Relaxed structures: Cmcm LaRh(010) on F-43m ScAuSn(100)

5 cells of LaRh(010) on 4 of ScAuSn(100), with [201] along [01-1]; the film is strained by +2.9% and −0.4% in the plane and −1.7% along its normal. The learned potential PET-MAD placed the film on the substrate, for up to three pairs of terminations. DFT then relaxed up to 6 Å on each side of the interface, with the rest of the substrate held and the rest of the film rigid, and the same atoms of each slab alone.

The interface (28 Au, 20 La, 20 Rh, 28 Sc and 28 Sn atoms), relaxed in r2SCAN+rVV10:
124
Lattice="0 9.1215 0 -9.1215 0 0 0 0 46.08" pbc="T T F"
Au -0.004 2.28 6.983
Au -4.565 6.841 6.983
Sn -6.661 2.279 8.009
Sn -2.461 2.28 8.012
Sn -7.022 6.841 8.012
Sn -2.1 6.84 8.009
Sc -4.558 0.159 8.238
Sc -4.559 4.4 8.233
Sc -9.119 4.72 8.238
Sc -9.12 8.961 8.233
Au -6.843 0 9.765
Au -6.84 4.559 9.766
Au -2.282 4.561 9.765
Au -2.279 9.12 9.766
Sc -2.28 2.28 11.35
Sc -6.841 6.841 11.35
Sn -4.56 0.004 11.382
Sc -6.84 2.28 11.35
Sn -4.559 4.556 11.381
Sn 0.001 4.565 11.382
Sc -2.279 6.841 11.35
Sn -9.12 9.117 11.381
Au -4.561 2.28 12.967
Au 0 2.28 12.967
Au -4.561 6.841 12.967
Au 0 6.841 12.967
Sc -4.561 0 14.579
Sc 0 0 14.579
Sn -6.841 2.28 14.579
Sn -2.28 2.28 14.579
Sc -4.561 4.561 14.579
Sc 0 4.561 14.579
Sn -6.841 6.841 14.579
Sn -2.28 6.841 14.579
Au -6.841 0 16.192
Au -2.28 0 16.192
Au -6.841 4.561 16.192
Au -2.28 4.561 16.192
Sn -4.561 0 17.804
Sn 0 0 17.804
Sc -6.841 2.28 17.804
Sc -2.28 2.28 17.804
Sn -4.561 4.561 17.804
Sn 0 4.561 17.804
Sc -6.841 6.841 17.804
Sc -2.28 6.841 17.804
Au -4.561 2.28 19.417
Au 0 2.28 19.417
Au -4.561 6.841 19.417
Au 0 6.841 19.417
Sc -4.561 0 21.029
Sc 0 0 21.029
Sn -6.841 2.28 21.029
Sn -2.28 2.28 21.029
Sc -4.561 4.561 21.029
Sc 0 4.561 21.029
Sn -6.841 6.841 21.029
Sn -2.28 6.841 21.029
Au -6.841 0 22.642
Au -2.28 0 22.642
Au -6.841 4.561 22.642
Au -2.28 4.561 22.642
Sn -4.572 0.026 24.237
Sn -0.002 4.546 24.24
Sn -9.118 9.114 24.232
Sc -6.841 2.287 24.264
Sc -2.296 2.291 24.268
Sn -4.565 4.573 24.25
Sc -6.856 6.839 24.252
Sc -2.293 6.834 24.252
Au -9.112 2.28 25.837
Au 0.001 6.795 25.832
Au -4.609 6.856 25.818
Au -4.593 2.333 25.875
Sc -0.108 9.075 27.342
Sc -4.497 0.018 27.355
Sn -2.267 2.153 27.502
Sc -0.027 4.529 27.503
Sc -4.661 4.652 27.527
Sn -2.331 6.943 27.461
Sn -6.856 2.45 27.619
Sn -6.883 6.757 27.596
Au -6.918 0.053 28.908
Au -2.353 4.552 28.953
La -3.974 2.249 30.443
La -0.105 1.609 30.497
La -6.989 4.619 30.495
La -1.053 6.95 30.523
La -4.894 7.588 30.591
Rh -4.271 5.076 30.931
Rh -0.529 4.114 30.995
Rh -7.708 7.735 31.119
Rh -6.435 1.536 31.156
Rh -2.533 0.05 31.547
Rh -2.441 4.634 32.974
Rh -7.991 2.918 33.081
Rh -6.053 6.348 33.066
Rh -4.438 1.029 33.194
Rh -0.541 8.289 33.191
La -7.053 0.076 33.639
La -1.602 2.015 33.731
La -5.191 3.712 33.662
La -8.842 5.559 33.673
La -3.334 7.267 33.761
La -4.289 0.999 36.182
La -7.937 2.823 36.182
La -2.464 4.648 36.182
La -6.113 6.472 36.182
La -0.64 8.296 36.182
Rh -7.026 0.075 36.707
Rh -1.553 1.899 36.707
Rh -5.202 3.723 36.707
Rh -8.851 5.548 36.707
Rh -3.378 7.372 36.707
Rh -8.842 1 38.678
Rh -3.369 2.825 38.678
Rh -7.018 4.649 38.678
Rh -1.545 6.473 38.678
Rh -5.193 8.298 38.678
La -2.459 0.095 39.26
La -6.107 1.919 39.26
La -0.634 3.744 39.26
La -4.283 5.568 39.26
La -7.932 7.392 39.26

The strained slab of Cmcm LaRh(010) alone (20 La and 20 Rh atoms), relaxed in r2SCAN+rVV10:
40
Lattice="0 9.1215 0 -9.1215 0 0 0 0 21.6" pbc="T T F"
La -9.112 1.121 6.369
La -3.585 2.887 6.374
La -7.197 4.701 6.395
La -1.717 6.593 6.373
La -5.324 8.293 6.354
Rh -2.667 0.136 6.998
Rh -6.263 2.167 7.029
Rh -0.882 3.592 7.016
Rh -4.422 5.836 6.995
Rh -8.162 7.348 7.044
Rh -4.484 1.074 8.921
Rh -2.654 4.73 8.892
Rh -0.832 8.388 8.945
Rh -8.127 2.91 8.976
Rh -6.292 6.538 8.964
La -7.21 0.168 9.51
La -5.37 3.84 9.543
La -9.052 5.615 9.534
La -1.753 1.972 9.55
La -3.558 7.478 9.552
La -4.475 1.082 12.014
La -8.124 2.906 12.014
La -2.651 4.73 12.014
La -6.3 6.555 12.014
La -0.827 8.379 12.014
Rh -7.213 0.157 12.54
Rh -1.74 1.982 12.54
Rh -5.388 3.806 12.54
Rh -9.037 5.63 12.54
Rh -3.564 7.455 12.54
Rh -9.028 1.083 14.511
Rh -3.556 2.908 14.511
Rh -7.204 4.732 14.511
Rh -1.731 6.556 14.511
Rh -5.38 8.38 14.511
La -2.645 0.178 15.092
La -6.294 2.002 15.092
La -0.821 3.826 15.092
La -4.47 5.651 15.092
La -8.118 7.475 15.092
